Relaxed structures: P31c Si3N4(10-10) on Pna21 ZnGeN2(010)

2 cells of Si3N4(10-10) on 3 of ZnGeN2(010), with [0001] along [100]; the film is strained by +0.4% and −3.1% in the plane and +0.9% along its normal. The learned potential PET-MAD placed the film on the substrate, for up to three pairs of terminations. DFT then relaxed up to 6 Å on each side of the interface, with the rest of the substrate held and the rest of the film rigid, and the same atoms of each slab alone.

The interface (36 Ge, 168 N, 72 Si and 36 Zn atoms), relaxed in r2SCAN+rVV10:
312
Lattice="0 5.4392 0 -15.5458 0 0 0 0 53.76" pbc="T T F"
N -12.382 2.27 7.265
N -7.2 2.27 7.265
N -2.019 2.27 7.265
N -14.796 0.405 7.547
N -9.614 0.405 7.547
N -4.432 0.405 7.547
Zn -10.514 2.155 7.571
Zn -5.332 2.155 7.571
Zn -0.15 2.155 7.571
Ge -13.048 0.713 7.711
Ge -7.866 0.713 7.711
Ge -2.684 0.713 7.711
N -12.213 5.062 8.918
N -7.031 5.062 8.918
N -1.85 5.062 8.918
Zn -12.967 3.211 8.961
Zn -7.785 3.211 8.961
Zn -2.603 3.211 8.961
Ge -15.534 5.018 9.016
Ge -10.352 5.018 9.016
Ge -5.17 5.018 9.016
N -14.993 3.254 9.121
N -9.811 3.254 9.121
N -4.629 3.254 9.121
N -14.993 0.531 10.541
N -9.811 0.531 10.541
N -4.629 0.531 10.541
Ge -10.372 2.307 10.64
Ge -5.19 2.307 10.64
Ge -0.008 2.307 10.64
Zn -12.957 0.462 10.68
Zn -7.775 0.462 10.68
Zn -2.593 0.462 10.68
N -12.232 2.367 10.718
N -7.05 2.367 10.718
N -1.868 2.367 10.718
N -14.815 3.08 12.144
N -9.633 3.08 12.144
N -4.451 3.08 12.144
Ge -12.955 3.138 12.239
Ge -7.773 3.138 12.239
Ge -2.591 3.138 12.239
Zn -15.542 4.986 12.232
Zn -10.36 4.986 12.232
Zn -5.178 4.986 12.232
N -12.394 4.909 12.336
N -7.212 4.909 12.336
N -2.03 4.909 12.336
N -12.394 2.189 13.745
N -7.212 2.189 13.745
N -2.03 2.189 13.745
Ge -12.955 0.418 13.841
Ge -7.773 0.418 13.841
Ge -2.591 0.418 13.841
Zn -15.542 2.267 13.848
Zn -10.36 2.267 13.848
Zn -5.178 2.267 13.848
N -14.815 0.36 13.936
N -9.633 0.36 13.936
N -4.451 0.36 13.936
Zn -12.951 3.172 15.442
Zn -7.769 3.172 15.442
Zn -2.587 3.172 15.442
Ge -10.364 5.021 15.449
Ge -5.182 5.021 15.449
Ge 0 5.021 15.449
N -12.224 5.079 15.354
N -7.042 5.079 15.354
N -1.86 5.079 15.354
N -14.985 3.25 15.546
N -9.803 3.25 15.546
N -4.621 3.25 15.546
N -14.985 0.53 16.954
N -9.803 0.53 16.954
N -4.621 0.53 16.954
Zn -12.951 0.453 17.058
Zn -7.769 0.453 17.058
Zn -2.587 0.453 17.058
Ge -10.364 2.301 17.051
Ge -5.182 2.301 17.051
Ge 0 2.301 17.051
N -12.224 2.36 17.146
N -7.042 2.36 17.146
N -1.86 2.36 17.146
N -14.815 3.08 18.564
N -9.633 3.08 18.564
N -4.451 3.08 18.564
Ge -12.955 3.138 18.659
Ge -7.773 3.138 18.659
Ge -2.591 3.138 18.659
Zn -15.542 4.986 18.652
Zn -10.36 4.986 18.652
Zn -5.178 4.986 18.652
N -12.394 4.909 18.756
N -7.212 4.909 18.756
N -2.03 4.909 18.756
Ge -12.97 0.428 20.227
N -12.394 2.189 20.164
N -7.212 2.189 20.164
N -2.03 2.189 20.164
Zn -10.363 2.266 20.215
N -14.83 0.335 20.334
N -9.616 0.399 20.279
Ge -7.759 0.427 20.263
Ge -2.594 0.406 20.289
Zn -0.003 2.247 20.278
Zn -5.175 2.272 20.32
N -4.452 0.348 20.404
N -12.218 5.093 21.726
Zn -12.984 3.232 21.796
Zn -7.765 3.218 21.824
N -9.789 3.312 21.782
Ge -0.023 4.973 21.831
Ge -10.338 5.064 21.782
N -7.038 5.126 21.808
N -1.875 5.066 21.827
Zn -2.574 3.129 21.933
Ge -5.184 5.03 21.941
N -15.014 3.204 22.039
N -4.597 3.251 22.119
N -9.84 0.63 23.229
N -14.897 0.487 23.265
Zn -12.921 0.664 23.254
Ge -10.304 2.408 23.322
N -12.167 2.459 23.424
Zn -7.838 0.522 23.529
N -4.642 0.514 23.486
N -7.088 2.456 23.524
Ge -15.523 2.209 23.572
Ge -5.257 2.295 23.607
Zn -2.578 0.341 23.683
N -1.864 2.27 23.66
N -9.698 3.434 24.64
Zn -15.114 4.725 24.81
Ge -12.683 3.123 25.039
Ge -7.971 3.289 24.989
Zn -10.549 5.172 24.971
N -14.605 2.888 25.095
Zn -5.384 4.961 25.109
Ge -2.492 3.03 25.244
N -4.672 2.998 25.365
N -1.876 4.723 25.357
N -7.438 5.028 25.367
N -12.23 4.624 25.876
N -9.889 1.139 26.119
N -15.11 0.483 26.22
N -7.38 2.099 26.25
N -12.561 1.837 26.29
Si -8.359 0.655 26.524
N -2.03 1.804 26.532
Si -1.158 0.285 26.636
Si -14.209 1.784 26.63
N -4.686 0.611 26.66
Si -5.811 1.953 26.753
Si -11.096 1.698 27.171
Si -3.405 1.73 27.476
Si -12.069 4.519 27.636
Si -4.399 4.857 28.013
N -11.075 3.157 28.14
N -8.413 0.131 28.206
N -3.556 3.309 28.185
N -11.236 0.426 28.317
N -0.87 5.298 28.305
N -14.318 1.814 28.368
N -6.143 1.801 28.48
N -13.588 4.436 28.557
N -3.4 0.578 28.695
N -5.864 4.504 28.747
Si -14.789 0.216 28.863
Si -6.939 0.36 29.03
Si -9.832 0.259 29.289
Si -1.976 0.285 29.527
Si -13.745 2.991 29.506
Si -5.959 3.024 29.622
Si -10.796 2.991 29.86
Si -3.039 3.016 29.934
N -9.646 1.749 30.183
N -1.827 1.835 30.241
N -12.37 2.706 30.543
N -10.101 4.468 30.489
N -15.107 0.468 30.605
N -4.585 2.72 30.601
N -2.345 4.454 30.565
N -7.276 0.532 30.699
N -14.958 3.234 30.72
N -7.238 3.237 30.74
Si -8.219 1.902 31.136
Si -0.366 1.91 31.14
Si -14.916 4.619 31.719
Si -7.15 4.625 31.742
Si -10.094 4.623 32.244
Si -2.321 4.623 32.244
Si -12.566 2.994 32.273
Si -4.793 2.994 32.273
N -13.389 4.494 32.531
N -5.617 4.494 32.531
N -8.469 1.901 32.846
N -0.696 1.901 32.846
N -10.939 3.237 32.814
N -3.166 3.237 32.814
N -8.471 4.621 32.847
N -0.698 4.621 32.847
N -10.939 0.517 32.878
N -3.166 0.517 32.878
N -13.39 1.776 33.159
N -5.617 1.776 33.159
Si -12.567 0.275 33.416
Si -4.794 0.275 33.416
Si -10.092 1.904 33.446
Si -2.319 1.904 33.446
Si -14.916 1.898 33.961
Si -7.143 1.898 33.961
Si -8.178 4.616 34.555
Si -0.405 4.616 34.555
N -14.992 0.518 34.98
N -7.219 0.518 34.98
N -15.029 3.238 35.008
N -7.257 3.238 35.008
N -12.365 5.382 35.099
N -4.592 5.382 35.099
N -10.175 1.777 35.17
N -2.402 1.777 35.17
N -9.632 4.494 35.484
N -1.859 4.494 35.484
Si -10.804 0.278 35.762
Si -3.031 0.278 35.762
Si -13.713 0.278 36.125
Si -5.94 0.278 36.125
Si -9.829 2.996 36.329
Si -2.056 2.996 36.329
Si -14.69 2.998 36.694
Si -6.917 2.998 36.694
N -13.516 1.777 36.971
N -5.743 1.777 36.971
N -14.063 4.5 37.284
N -6.29 4.5 37.284
N -11.143 0.516 37.448
N -3.37 0.516 37.448
N -8.48 2.661 37.352
N -0.707 2.661 37.352
N -11.105 3.236 37.477
N -3.332 3.236 37.477
Si -12.064 1.894 37.901
Si -4.291 1.894 37.901
Si -11.03 4.616 38.496
Si -3.257 4.616 38.496
Si -8.679 2.994 39.037
Si -0.906 2.994 39.037
Si -13.98 4.623 39.008
Si -6.207 4.623 39.008
N -9.503 4.494 39.296
N -1.73 4.494 39.296
N -14.825 0.517 39.642
N -7.052 0.517 39.642
N -12.356 1.901 39.61
N -4.583 1.901 39.61
N -14.825 3.237 39.578
N -7.052 3.237 39.578
N -12.358 4.621 39.611
N -4.585 4.621 39.611
N -9.504 1.776 39.923
N -1.731 1.776 39.923
Si -8.681 0.275 40.18
Si -0.908 0.275 40.18
Si -13.978 1.904 40.21
Si -6.206 1.904 40.21
Si -11.029 1.898 40.725
Si -3.256 1.898 40.725
Si -12.085 4.565 41.326
Si -4.312 4.565 41.326
N -11.118 0.485 41.7
N -3.345 0.485 41.7
N -11.151 3.201 41.8
N -3.378 3.201 41.8
N -8.45 5.39 41.845
N -0.677 5.39 41.845
N -14.015 1.792 41.946
N -6.242 1.792 41.946
N -13.536 4.409 42.238
N -5.764 4.409 42.238
Si -14.625 0.261 42.455
Si -6.852 0.261 42.455
Si -9.83 0.274 42.807
Si -2.057 0.274 42.807
Si -13.787 2.968 43.237
Si -6.014 2.968 43.237
Si -10.807 2.99 43.487
Si -3.034 2.99 43.487
N -9.656 1.728 43.73
N -1.883 1.728 43.73
N -10.163 4.518 43.964
N -2.39 4.518 43.964
N -14.771 0.508 44.103
N -6.998 0.508 44.103
N -12.359 2.832 44.279
N -4.586 2.832 44.279
N -15.156 3.172 44.42
N -7.383 3.172 44.42
Si -8.18 1.62 44.653
Si -0.407 1.62 44.653
Si -14.913 4.726 45.331
Si -7.14 4.726 45.331
Si -9.923 4.811 45.628
Si -2.15 4.811 45.628
Si -12.359 3.666 45.833
Si -4.586 3.666 45.833
N -8.559 0.305 45.934
N -0.786 0.305 45.934
N -13.646 4.495 46.352
N -5.873 4.495 46.352
N -10.85 3.839 46.523
N -3.077 3.839 46.523

The strained slab of P31c Si3N4(10-10) alone (96 N and 72 Si atoms), relaxed in r2SCAN+rVV10:
168
Lattice="0 5.4392 0 -15.5458 0 0 0 0 33.6" pbc="T T F"
N -14.754 1.139 6.498
N -6.981 1.139 6.498
N -9.777 1.763 6.657
N -2.004 1.762 6.657
N -12.442 3.023 7.099
N -4.669 3.022 7.099
Si -8.481 0.966 7.194
Si -0.708 0.966 7.194
Si -13.811 2.096 7.393
Si -6.038 2.096 7.393
Si -11.028 2.007 7.697
Si -3.255 2.008 7.697
Si -12.067 4.337 8.362
Si -4.294 4.338 8.362
N -11.267 0.45 8.6
N -3.494 0.449 8.6
N -8.473 0.119 8.736
N -0.701 0.119 8.736
N -10.873 3.235 8.919
N -3.1 3.236 8.919
N -14.044 1.789 9.057
N -6.271 1.789 9.057
N -13.55 4.444 9.278
N -5.777 4.444 9.278
Si -14.696 0.267 9.54
Si -6.923 0.267 9.54
Si -9.898 0.247 9.787
Si -2.125 0.247 9.787
Si -13.711 2.99 10.213
Si -5.939 2.99 10.213
Si -10.733 2.983 10.568
Si -2.96 2.983 10.568
N -9.646 1.69 10.784
N -1.873 1.69 10.784
N -10.124 4.515 11.08
N -2.351 4.515 11.08
N -15.041 0.467 11.226
N -7.268 0.467 11.226
N -12.331 2.687 11.178
N -4.559 2.687 11.178
N -15 3.197 11.323
N -7.227 3.197 11.323
Si -8.193 1.836 11.701
Si -0.42 1.836 11.701
Si -14.922 4.601 12.309
Si -7.149 4.601 12.309
Si -12.563 3.008 12.845
Si -4.791 3.008 12.845
Si -10.091 4.638 12.817
Si -2.318 4.638 12.817
N -13.387 4.509 13.104
N -5.614 4.509 13.104
N -8.467 1.916 13.418
N -0.694 1.916 13.418
N -10.937 3.252 13.386
N -3.164 3.252 13.386
N -8.469 4.635 13.419
N -0.696 4.635 13.419
N -10.936 0.532 13.451
N -3.164 0.532 13.451
N -13.388 1.79 13.731
N -5.615 1.79 13.731
Si -12.565 0.29 13.989
Si -4.792 0.29 13.989
Si -10.09 1.919 14.018
Si -2.317 1.919 14.018
Si -14.913 1.913 14.534
Si -7.14 1.913 14.534
Si -8.176 4.63 15.127
Si -0.403 4.63 15.127
N -14.99 0.533 15.553
N -7.217 0.533 15.553
N -15.027 3.253 15.581
N -7.254 3.253 15.581
N -10.173 1.792 15.742
N -2.4 1.792 15.742
N -12.363 5.396 15.672
N -4.59 5.396 15.672
N -9.629 4.509 16.056
N -1.856 4.509 16.056
Si -10.802 0.293 16.335
Si -3.029 0.293 16.335
Si -13.711 0.293 16.697
Si -5.938 0.293 16.697
Si -9.826 3.011 16.901
Si -2.053 3.011 16.901
Si -14.687 3.013 17.266
Si -6.914 3.013 17.266
N -13.514 1.791 17.543
N -5.741 1.791 17.543
N -8.477 2.675 17.924
N -0.704 2.675 17.924
N -14.06 4.515 17.856
N -6.288 4.515 17.856
N -11.141 0.53 18.02
N -3.368 0.53 18.02
N -11.102 3.251 18.049
N -3.33 3.251 18.049
Si -12.061 1.909 18.473
Si -4.288 1.909 18.473
Si -11.027 4.631 19.068
Si -3.254 4.631 19.068
Si -8.677 3.008 19.609
Si -0.904 3.008 19.609
Si -13.978 4.638 19.581
Si -6.205 4.638 19.581
N -9.501 4.509 19.868
N -1.728 4.509 19.868
N -14.823 0.532 20.215
N -7.05 0.532 20.215
N -12.353 1.916 20.182
N -4.58 1.916 20.182
N -14.823 3.252 20.151
N -7.05 3.252 20.151
N -12.355 4.635 20.183
N -4.582 4.635 20.183
N -9.501 1.79 20.496
N -1.728 1.79 20.496
Si -8.678 0.29 20.753
Si -0.905 0.29 20.753
Si -13.976 1.919 20.782
Si -6.203 1.919 20.782
Si -11.027 1.913 21.298
Si -3.254 1.913 21.298
Si -12.083 4.58 21.898
Si -4.31 4.58 21.898
N -11.115 0.5 22.272
N -3.342 0.5 22.272
N -11.148 3.216 22.372
N -3.376 3.216 22.372
N -8.448 5.405 22.417
N -0.675 5.405 22.417
N -14.013 1.806 22.518
N -6.24 1.806 22.518
N -13.534 4.424 22.81
N -5.761 4.424 22.81
Si -14.622 0.275 23.027
Si -6.849 0.275 23.027
Si -9.828 0.289 23.379
Si -2.055 0.289 23.379
Si -13.784 2.983 23.809
Si -6.011 2.983 23.809
Si -10.804 3.005 24.059
Si -3.032 3.005 24.059
N -9.653 1.743 24.303
N -1.88 1.743 24.303
N -10.161 4.533 24.536
N -2.388 4.533 24.536
N -14.769 0.522 24.675
N -6.996 0.522 24.675
N -12.357 2.847 24.852
N -4.584 2.847 24.852
N -15.153 3.186 24.993
N -7.38 3.186 24.993
Si -8.178 1.634 25.225
Si -0.405 1.634 25.225
Si -14.91 4.741 25.904
Si -7.137 4.741 25.904
Si -9.921 4.825 26.2
Si -2.148 4.825 26.2
Si -12.357 3.681 26.406
Si -4.584 3.681 26.406
N -8.556 0.32 26.506
N -0.783 0.32 26.506
N -13.643 4.51 26.924
N -5.87 4.51 26.924
N -10.848 3.854 27.095
N -3.075 3.854 27.095

The interface (36 Ge, 168 N, 72 Si and 36 Zn atoms), relaxed in r2SCAN+rVV10:
312
Lattice="0 5.4392 0 -15.5458 0 0 0 0 51.84" pbc="T T F"
N -12.382 2.27 6.633
N -7.2 2.27 6.633
N -2.019 2.27 6.633
N -14.796 0.405 6.915
N -9.614 0.405 6.915
N -4.432 0.405 6.915
Zn -10.514 2.155 6.938
Zn -5.332 2.155 6.938
Zn -0.15 2.155 6.938
Ge -13.048 0.713 7.079
Ge -7.866 0.713 7.079
Ge -2.684 0.713 7.079
Zn -12.967 3.211 8.328
Zn -7.785 3.211 8.328
Zn -2.603 3.211 8.328
N -12.213 5.062 8.286
N -7.031 5.062 8.286
N -1.85 5.062 8.286
Ge -15.534 5.018 8.383
Ge -10.352 5.018 8.383
Ge -5.17 5.018 8.383
N -14.993 3.254 8.489
N -9.811 3.254 8.489
N -4.629 3.254 8.489
N -14.993 0.531 9.908
N -9.811 0.531 9.908
N -4.629 0.531 9.908
Zn -12.957 0.462 10.047
Zn -7.775 0.462 10.047
Zn -2.593 0.462 10.047
Ge -10.372 2.307 10.007
Ge -5.19 2.307 10.007
Ge -0.008 2.307 10.007
N -12.232 2.367 10.086
N -7.05 2.367 10.086
N -1.868 2.367 10.086
N -14.815 3.08 11.512
N -9.633 3.08 11.512
N -4.451 3.08 11.512
Ge -12.955 3.138 11.607
Ge -7.773 3.138 11.607
Ge -2.591 3.138 11.607
Zn -15.542 4.986 11.6
Zn -10.36 4.986 11.6
Zn -5.178 4.986 11.6
N -12.394 4.909 11.704
N -7.212 4.909 11.704
N -2.03 4.909 11.704
N -12.394 2.189 13.112
N -7.212 2.189 13.112
N -2.03 2.189 13.112
Ge -12.955 0.418 13.209
Ge -7.773 0.418 13.209
Ge -2.591 0.418 13.209
Zn -15.542 2.267 13.216
Zn -10.36 2.267 13.216
Zn -5.178 2.267 13.216
N -14.815 0.36 13.304
N -9.633 0.36 13.304
N -4.451 0.36 13.304
N -12.224 5.079 14.722
N -7.042 5.079 14.722
N -1.86 5.079 14.722
Zn -12.951 3.172 14.81
Zn -7.769 3.172 14.81
Zn -2.587 3.172 14.81
Ge -10.364 5.021 14.817
Ge -5.182 5.021 14.817
Ge 0 5.021 14.817
N -14.985 3.25 14.914
N -9.803 3.25 14.914
N -4.621 3.25 14.914
N -14.985 0.53 16.322
N -9.803 0.53 16.322
N -4.621 0.53 16.322
Zn -12.951 0.453 16.426
Zn -7.769 0.453 16.426
Zn -2.587 0.453 16.426
Ge -10.364 2.301 16.419
Ge -5.182 2.301 16.419
Ge 0 2.301 16.419
N -12.224 2.36 16.514
N -7.042 2.36 16.514
N -1.86 2.36 16.514
N -14.815 3.08 17.932
N -9.633 3.08 17.932
N -4.451 3.08 17.932
Ge -12.955 3.138 18.027
Ge -7.773 3.138 18.027
Ge -2.591 3.138 18.027
Zn -15.542 4.986 18.02
Zn -10.36 4.986 18.02
Zn -5.178 4.986 18.02
N -12.394 4.909 18.123
N -7.212 4.909 18.123
N -2.03 4.909 18.123
N -12.394 2.189 19.532
N -7.212 2.189 19.532
N -2.03 2.189 19.532
Ge -12.952 0.417 19.634
Ge -7.787 0.415 19.613
Ge -2.589 0.423 19.614
Zn -15.53 2.288 19.633
Zn -10.362 2.263 19.64
Zn -5.196 2.251 19.601
N -9.645 0.349 19.717
N -14.817 0.389 19.728
N -4.442 0.36 19.722
Zn -2.592 3.212 21.132
N -7.033 5.025 21.078
N -1.848 5.1 21.134
Ge -10.39 5.017 21.237
Ge -5.187 5.003 21.218
N -12.246 5.075 21.152
Zn -7.819 3.148 21.282
Zn -12.935 3.156 21.309
N -4.619 3.234 21.265
N -14.982 3.293 21.296
Ge -15.52 5.071 21.254
N -9.858 3.241 21.366
N -9.748 0.574 22.653
Zn -2.661 0.571 22.72
Zn -7.677 0.423 22.756
N -4.661 0.523 22.752
N -14.984 0.608 22.791
Ge -5.215 2.291 22.771
Ge -10.433 2.275 22.869
Ge -15.458 2.404 22.86
N -1.809 2.38 22.879
Zn -12.914 0.401 22.951
N -7.027 2.282 22.976
N -12.285 2.285 23.117
Ge -2.796 3.353 23.991
N -4.523 3.232 24.17
N -14.797 3.357 24.244
N -9.518 2.958 24.282
Zn -9.48 4.982 24.303
N -12.023 4.763 24.351
N -2.193 5.018 24.413
Zn -0.141 5.064 24.399
N -7.416 4.856 24.471
Zn -5.491 5.029 24.533
Ge -7.621 3.049 24.574
Ge -13.031 3.243 24.616
Si -11.527 5.269 25.863
Si -2.964 5.333 25.931
Si -9.769 2.647 25.974
N -10.874 1.396 26.181
N -2.915 1.554 26.312
N -8.096 2.419 26.309
N -4.709 5.357 26.49
N -13.006 2.996 26.633
N -10.361 4.181 26.569
N -0.129 1.934 26.692
N -12.939 0.184 26.822
Si -1.642 2.508 26.825
N -2.253 4.117 26.833
N -5.589 2.691 26.974
Si -4.449 1.532 27.192
Si -12.216 1.652 27.263
Si -5.307 4.177 27.694
Si -13.141 4.27 27.779
Si -7.464 2.662 27.94
Si -15.294 2.481 28.235
Si -10.172 4.243 28.306
N -6.869 4.258 28.422
Si -2.416 4.213 28.527
N -14.651 4.053 28.584
N -9.239 2.843 28.655
N -1.554 2.721 28.758
N -9.335 0.145 28.912
N -4.029 1.466 28.905
N -11.768 1.607 28.937
N -11.805 4.261 28.934
N -4.051 4.214 28.954
N -1.534 0.08 29.07
N -6.876 1.448 29.112
N -14.566 1.329 29.248
Si -10.091 1.587 29.449
Si -7.698 5.386 29.416
Si -2.429 1.454 29.541
Si -15.418 5.284 29.51
Si -5.392 1.538 29.987
Si -13.055 1.52 30.07
Si -12.078 4.246 30.624
Si -4.355 4.251 30.644
N -5.283 0.173 31.041
N -13.019 0.148 31.084
N -13.014 2.878 31.085
N -5.25 2.862 31.071
N -7.89 5.047 31.131
N -10.059 1.439 31.205
N -2.304 1.425 31.243
N -0.118 4.99 31.185
N -10.63 4.134 31.547
N -2.857 4.134 31.547
Si -9.458 5.356 31.825
Si -1.685 5.356 31.825
Si -14.322 5.357 32.188
Si -6.549 5.357 32.188
Si -10.433 2.635 32.392
Si -2.66 2.635 32.392
Si -13.345 2.638 32.757
Si -5.572 2.638 32.757
N -14.519 1.416 33.034
N -6.746 1.416 33.034
N -13.972 4.139 33.347
N -6.199 4.139 33.347
N -11.782 2.3 33.415
N -4.009 2.3 33.415
N -9.119 0.155 33.511
N -1.346 0.155 33.511
N -9.157 2.875 33.54
N -1.384 2.875 33.54
Si -8.198 1.534 33.964
Si -0.425 1.534 33.964
Si -9.232 4.256 34.559
Si -1.459 4.256 34.559
Si -11.583 2.633 35.1
Si -3.81 2.633 35.1
Si -14.055 4.262 35.071
Si -6.282 4.262 35.071
N -10.759 4.133 35.358
N -2.986 4.133 35.358
N -13.209 2.877 35.641
N -5.437 2.877 35.641
N -13.209 0.157 35.706
N -5.437 0.157 35.706
N -7.906 1.541 35.673
N -0.133 1.541 35.673
N -7.904 4.26 35.674
N -0.131 4.26 35.674
N -10.758 1.415 35.986
N -2.985 1.415 35.986
Si -11.581 5.354 36.243
Si -3.808 5.354 36.243
Si -14.056 1.543 36.273
Si -6.283 1.543 36.273
Si -9.233 1.538 36.788
Si -1.46 1.538 36.788
Si -8.197 4.255 37.382
Si -0.424 4.255 37.382
N -9.156 0.158 37.808
N -1.383 0.158 37.808
N -9.119 2.877 37.836
N -1.346 2.877 37.836
N -11.783 5.021 37.927
N -4.011 5.021 37.927
N -13.973 1.416 37.997
N -6.2 1.416 37.997
N -14.517 4.134 38.311
N -6.744 4.134 38.311
Si -13.344 5.356 38.589
Si -5.571 5.356 38.589
Si -10.435 5.357 38.952
Si -2.662 5.357 38.952
Si -14.32 2.635 39.156
Si -6.547 2.635 39.156
Si -9.459 2.638 39.521
Si -1.686 2.638 39.521
N -10.632 1.416 39.798
N -2.859 1.416 39.798
N -10.086 4.139 40.111
N -2.313 4.139 40.111
N -7.896 2.3 40.179
N -0.123 2.3 40.179
N -13.03 0.147 40.266
N -5.257 0.147 40.266
N -13.034 2.877 40.25
N -5.261 2.877 40.25
Si -12.11 1.527 40.687
Si -4.337 1.527 40.687
Si -13.13 4.228 41.298
Si -5.357 4.228 41.298
Si -10.178 4.213 41.826
Si -2.405 4.213 41.826
Si -15.452 2.595 41.908
Si -7.679 2.595 41.908
N -14.569 4.067 42.227
N -6.796 4.067 42.227
N -9.344 2.808 42.346
N -1.571 2.808 42.346
N -11.835 1.538 42.37
N -4.062 1.538 42.37
N -11.803 4.205 42.38
N -4.03 4.205 42.38
N -9.462 0.011 42.724
N -1.689 0.011 42.724
N -14.686 1.406 42.866
N -6.913 1.406 42.866
Si -10.216 1.492 42.892
Si -2.443 1.492 42.892
Si -13.124 1.539 43.535
Si -5.351 1.539 43.535
Si -14.821 5.189 43.583
Si -7.048 5.189 43.583
Si -12.2 4.288 44.06
Si -4.427 4.288 44.06
N -13.243 0.063 44.337
N -5.471 0.063 44.337
Si -9.425 5.174 44.534
Si -1.652 5.174 44.534
N -10.135 1.357 44.697
N -2.362 1.357 44.697
N -12.668 2.721 44.692
N -4.895 2.721 44.692
N -7.941 4.692 44.88
N -0.169 4.692 44.88
N -10.743 4.21 45.049
N -2.971 4.21 45.049
Si -11.069 2.583 45.225
Si -3.297 2.583 45.225

The strained slab of P31c Si3N4(10-10) alone (96 N and 72 Si atoms), relaxed in r2SCAN+rVV10:
168
Lattice="0 5.4392 0 -15.5458 0 0 0 0 33.6" pbc="T T F"
Si -11.105 5.275 7.247
Si -3.333 5.275 7.247
N -10.779 1.456 7.411
N -3.006 1.456 7.411
N -7.983 1.957 7.559
N -0.21 1.957 7.559
N -10.172 4.049 7.751
N -2.4 4.049 7.752
N -12.704 5.414 7.778
N -4.931 5.414 7.778
Si -9.47 2.435 7.921
Si -1.697 2.435 7.921
N -13.286 2.757 8.118
N -5.513 2.757 8.118
Si -12.24 1.543 8.4
Si -4.467 1.543 8.4
Si -14.868 2.441 8.867
Si -7.095 2.441 8.867
Si -13.169 4.23 8.927
Si -5.396 4.23 8.927
N -14.734 4.091 9.59
N -6.961 4.091 9.59
Si -10.269 4.189 9.562
Si -2.496 4.189 9.562
N -9.511 2.7 9.723
N -1.738 2.7 9.724
N -9.393 0.058 10.111
N -1.62 0.058 10.111
N -11.848 1.452 10.085
N -4.075 1.452 10.085
N -11.884 4.225 10.101
N -4.111 4.225 10.101
N -14.607 1.309 10.208
N -6.834 1.309 10.208
Si -15.501 5.286 10.539
Si -7.728 5.286 10.54
Si -10.221 1.463 10.635
Si -2.448 1.463 10.635
Si -13.181 1.474 11.162
Si -5.408 1.474 11.162
Si -12.167 4.209 11.784
Si -4.395 4.209 11.784
N -13.087 0.125 12.216
N -5.314 0.125 12.216
N -13.086 2.827 12.204
N -5.313 2.827 12.204
N -7.943 5.009 12.261
N -0.17 5.009 12.261
N -10.113 1.398 12.354
N -2.34 1.398 12.354
N -10.687 4.093 12.674
N -2.914 4.093 12.674
Si -9.514 5.316 12.953
Si -1.741 5.316 12.953
Si -14.378 5.316 13.316
Si -6.605 5.316 13.316
Si -10.49 2.595 13.52
Si -2.717 2.595 13.52
Si -13.402 2.597 13.884
Si -5.629 2.597 13.884
N -14.575 1.376 14.162
N -6.802 1.376 14.162
N -11.839 2.26 14.543
N -4.066 2.26 14.543
N -14.028 4.099 14.474
N -6.255 4.099 14.474
N -9.175 0.115 14.638
N -1.402 0.115 14.638
N -9.213 2.835 14.667
N -1.441 2.835 14.667
Si -8.255 1.493 15.091
Si -0.482 1.493 15.091
Si -9.289 4.215 15.687
Si -1.516 4.215 15.687
Si -11.639 2.593 16.227
Si -3.866 2.593 16.227
Si -14.111 4.222 16.199
Si -6.338 4.222 16.199
N -10.815 4.093 16.486
N -3.042 4.093 16.486
N -13.266 0.117 16.833
N -5.493 0.117 16.833
N -7.963 1.5 16.8
N -0.19 1.5 16.8
N -13.266 2.836 16.769
N -5.493 2.836 16.769
N -7.961 4.22 16.802
N -0.188 4.22 16.802
N -10.815 1.375 17.114
N -3.042 1.375 17.114
Si -14.113 1.503 17.401
Si -6.34 1.503 17.401
Si -11.638 5.314 17.371
Si -3.865 5.314 17.371
Si -9.289 1.497 17.916
Si -1.516 1.497 17.916
Si -8.254 4.215 18.51
Si -0.481 4.215 18.51
N -9.213 0.117 18.935
N -1.44 0.117 18.935
N -9.175 2.837 18.963
N -1.402 2.837 18.963
N -14.03 1.376 19.125
N -6.257 1.376 19.125
N -11.84 4.981 19.054
N -4.067 4.981 19.054
N -14.573 4.093 19.439
N -6.8 4.093 19.439
Si -13.4 5.316 19.717
Si -5.628 5.316 19.717
Si -10.492 5.316 20.08
Si -2.719 5.316 20.08
Si -14.376 2.595 20.284
Si -6.603 2.595 20.284
Si -9.515 2.597 20.648
Si -1.742 2.597 20.648
N -10.689 1.376 20.926
N -2.916 1.376 20.926
N -10.142 4.099 21.239
N -2.369 4.099 21.239
N -7.952 2.26 21.307
N -0.179 2.26 21.307
N -13.086 0.106 21.394
N -5.313 0.106 21.394
N -13.09 2.837 21.378
N -5.317 2.837 21.378
Si -12.166 1.487 21.815
Si -4.394 1.487 21.815
Si -13.186 4.187 22.426
Si -5.413 4.187 22.426
Si -15.508 2.554 23.035
Si -7.736 2.554 23.035
Si -10.234 4.173 22.954
Si -2.461 4.173 22.954
N -14.626 4.027 23.355
N -6.853 4.027 23.355
N -11.891 1.498 23.498
N -4.118 1.498 23.498
N -9.4 2.768 23.474
N -1.627 2.768 23.474
N -11.859 4.165 23.508
N -4.087 4.165 23.508
N -9.518 5.41 23.852
N -1.745 5.41 23.852
N -14.743 1.366 23.994
N -6.97 1.366 23.994
Si -10.272 1.451 24.02
Si -2.5 1.451 24.02
Si -13.18 1.498 24.663
Si -5.408 1.498 24.663
Si -14.877 5.148 24.71
Si -7.104 5.148 24.71
Si -12.256 4.247 25.187
Si -4.484 4.247 25.187
N -13.3 0.023 25.465
N -5.527 0.023 25.465
Si -9.481 5.134 25.662
Si -1.709 5.134 25.662
N -10.191 1.316 25.825
N -2.418 1.316 25.825
N -12.724 2.68 25.82
N -4.951 2.68 25.82
N -7.998 4.652 26.008
N -0.225 4.652 26.008
N -10.8 4.17 26.176
N -3.027 4.17 26.176
Si -11.126 2.542 26.352
Si -3.353 2.542 26.352
